Relaxed surfaces of MgAl4Te7 (C2)

Miller indices refer to the conventional cell with roughly a = 13.4 Å, b = 6.0 Å, c = 9.5 Å, beta = 98.0°. A slab's termination, or an adsorbate's site, needn't be the most stable one. Unless it was free, the lattice is the bulk crystal's, which may come from another functional.

A (100) slab (16 Al, 4 Mg and 28 Te atoms), relaxed in r2SCAN:
48
Lattice="9.3922 0 0 0 12.1918 0 0 0 28.0064" pbc="T T F"
Te 5.497 10.869 6.987
Mg 8.065 11.573 7.526
Te 7.319 1.947 8.158
Te 7.54 7.451 8.166
Te 0.865 10.514 8.919
Te 1.058 4.58 9.024
Al 5.636 0.055 9.105
Al 5.949 6.446 9.811
Te 3.622 1.567 9.959
Al 8.612 3.127 10.077
Te 3.682 7.687 10.079
Al 8.371 9.01 10.075
Al 1.707 12.148 10.883
Al 1.791 5.981 11.034
Te 6.614 10.733 11.188
Te 6.575 4.469 11.321
Te 9.171 1.372 11.964
Te 9.215 7.465 12.036
Al 4.529 2.923 12.129
Al 4.628 9.227 12.107
Te 2.743 10.864 12.925
Te 2.83 4.691 13.082
Te 5.486 1.422 14.003
Mg 0.79 2.995 14.003
Te 5.486 7.705 14.003
Mg 0.79 9.17 14.003
Te 8.141 4.691 14.924
Te 8.229 10.864 15.081
Al 6.443 2.923 15.877
Al 6.344 9.227 15.9
Te 1.801 1.372 16.042
Te 1.757 7.465 15.97
Te 4.397 4.469 16.685
Te 4.358 10.733 16.819
Al 9.181 5.981 16.972
Al 9.265 12.148 17.123
Al 2.36 3.127 17.93
Te 7.29 7.687 17.928
Al 2.6 9.01 17.931
Te 7.35 1.567 18.047
Al 5.023 6.446 18.195
Al 5.335 0.055 18.901
Te 0.522 4.58 18.983
Te 0.715 10.514 19.087
Te 3.653 1.947 19.848
Te 3.432 7.451 19.84
Mg 2.907 11.573 20.48
Te 5.475 10.869 21.019

A (100) slab (8 Al, 2 Mg and 14 Te atoms), relaxed in r2SCAN with the first 10 atoms held:
24
Lattice="6.0959 0 0 0 9.3922 0 0 0 27.0674" pbc="T T F"
Al 0.038 1.789 11.057
Te 1.479 6.521 11.116
Te 4.734 9.159 12.018
Al 3.063 4.605 12.098
Te 1.375 2.821 13.064
Mg 3.055 0.79 14.003
Te 4.552 5.486 14.003
Te 1.375 8.151 14.942
Al 3.063 6.367 15.908
Te 4.734 1.813 15.988
Te 1.239 5.294 6.917
Mg 1.018 7.92 7.671
Te 4.38 7.461 8.148
Te 1.622 0.947 9.043
Al 6.016 5.53 9.047
Te 4.483 3.605 10.024
Al 3.085 8.459 10.157
Te 1.604 4.325 16.788
Al 0.146 9.248 16.993
Al 3.118 2.385 18.017
Te 4.55 7.312 17.96
Al 5.678 4.975 18.254
Te 1.566 0.585 19.015
Te 4.498 3.513 19.921

A (001) slab (8 Al, 2 Mg and 14 Te atoms), relaxed in r2SCAN with the first 12 atoms held:
24
Lattice="6.0959 0 0 -3.048 6.8886 0 0 0 31.7996" pbc="T T F"
Te 4.423 0.7 11.41
Te 1.479 3.6 12.591
Al 0.015 1.455 13.293
Te -1.544 6.35 13.95
Al 3.063 4.357 14.607
Te 4.527 2.211 15.309
Te 1.375 5.112 16.49
Al 0.038 2.999 17.285
Te 1.686 1.012 17.826
Mg 3.055 5.812 18.615
Te -1.362 3.723 19.404
Al 3.086 1.736 19.945
Te 1.235 6.291 7.053
Te 1.67 2.191 8.458
Al 0.372 4.446 8.457
Mg 5.957 0.099 9.106
Te -1.542 4.899 10.122
Al 3.078 2.781 10.628
Te 1.398 6.525 20.758
Te 1.479 2.576 21.889
Al -0.066 0.425 22.738
Al 3.511 3.133 23.455
Te -1.561 5.421 23.608
Te 4.729 1.357 24.767

A (101) slab (12 Al, 3 Mg and 21 Te atoms), relaxed in r2SCAN:
36
Lattice="6.0959 0 0 0 17.5414 0 0 0 24.6328" pbc="T T F"
Te 4.588 11.319 7.001
Te 4.223 15.616 7.226
Te 1.604 4.656 7.515
Al 3.467 13.367 7.964
Te 1.509 8.839 8.447
Al 0.394 6.591 8.645
Te 4.684 2.174 9.1
Al 6.039 10.818 9.064
Mg 3.338 17.275 9.118
Al 2.998 4.162 9.637
Te 1.417 13.053 9.622
Te 4.384 6.406 10.145
Te 1.251 17.023 10.885
Te 4.486 10.431 11.234
Al 6.084 1.757 11.298
Al 2.948 12.611 11.745
Te 1.666 3.69 11.9
Mg 6.052 5.875 12.316
Te 4.446 14.645 12.316
Te 1.666 8.059 12.732
Al 2.948 16.68 12.888
Al 6.084 9.992 13.335
Te 4.486 1.318 13.399
Te 1.251 12.268 13.748
Te 4.384 5.344 14.488
Al 2.998 7.587 14.996
Te 1.417 16.237 15.01
Te 4.684 9.576 15.532
Mg 3.338 12.016 15.514
Al 6.039 0.931 15.569
Al 0.394 5.159 15.988
Te 1.509 2.91 16.186
Al 3.467 15.923 16.669
Te 1.604 7.094 17.118
Te 4.223 13.675 17.406
Te 4.588 0.431 17.632

A (201) slab (16 Al, 4 Mg and 28 Te atoms), relaxed in r2SCAN with the first 18 atoms held:
48
Lattice="12.1918 0 0 -3.048 12.268 0 0 0 24.7982" pbc="T T F"
Te 1.375 5.634 10.487
Te 7.471 5.634 10.487
Al 3.063 10.164 10.869
Al 9.159 10.164 10.869
Te 4.734 2.516 11.323
Te 10.83 2.516 11.323
Te -1.569 12.091 12.045
Te 4.527 12.091 12.045
Mg 3.055 4.473 12.399
Mg 9.151 4.473 12.399
Te 1.479 9.122 12.753
Te 7.575 9.122 12.753
Te -1.362 6.429 13.476
Te 4.734 6.429 13.476
Al 0.015 11.049 13.929
Al 6.111 11.049 13.929
Te 1.375 3.311 14.311
Te 7.471 3.311 14.311
Te 10.848 4.781 7.442
Te 4.75 4.753 7.489
Te 7.682 1.73 8.185
Te 1.716 1.857 8.178
Mg -1.66 11.33 8.502
Te 7.674 11.165 8.988
Te 1.394 11.25 8.978
Al 3.5 6.235 9.12
Al 9.533 6.212 9.06
Al 6.202 3.534 9.288
Al 0.017 3.59 9.327
Te -1.501 8.509 9.521
Te 4.528 8.516 9.517
Al 9.186 0.844 10.07
Al 3.159 0.887 10.151
Al 3.161 8.063 14.644
Al 9.185 8.097 14.731
Te 4.6 0.435 15.265
Te 10.623 0.434 15.283
Al 0.006 5.367 15.489
Al 6.212 5.401 15.491
Al 3.456 2.737 15.733
Al 9.577 2.707 15.684
Te 4.45 9.956 15.827
Te -1.477 10.056 15.804
Mg 1.395 9.887 16.287
Te 1.719 7.093 16.619
Te 7.668 7.219 16.61
Te 4.773 4.172 17.33
Te 10.824 4.185 17.337

A (110) slab (8 Al, 2 Mg and 14 Te atoms), relaxed in r2SCAN with the first 8 atoms held:
24
Lattice="7.5328 0 0 -0.9848 9.3405 0 0 0 25.2112" pbc="T T F"
Te 2.657 6.043 10.85
Mg 7.53 0 11.115
Te 4.94 0.756 11.841
Al 1.324 3.976 11.897
Te 6.432 4.606 12.483
Al 2.727 7.933 12.729
Te 0.243 8.441 13.456
Te 2.694 3.171 14.069
Te 2.455 9.107 7.744
Te 5.026 3.588 8.359
Te 6.262 7.43 9.099
Al 3.664 1.72 9.432
Al 3.873 8.259 9.605
Te 1.189 2.3 9.939
Al 5.315 5.236 10.284
Te 4.12 7.043 14.748
Al 1.394 1.112 15.226
Te 6.39 1.82 15.416
Al 2.663 5.103 15.937
Mg 3.63 9.243 16.37
Al 6.27 4.041 16.741
Te 0.389 5.912 16.848
Te 2.321 0.567 17.504
Te 4.123 4.523 17.984
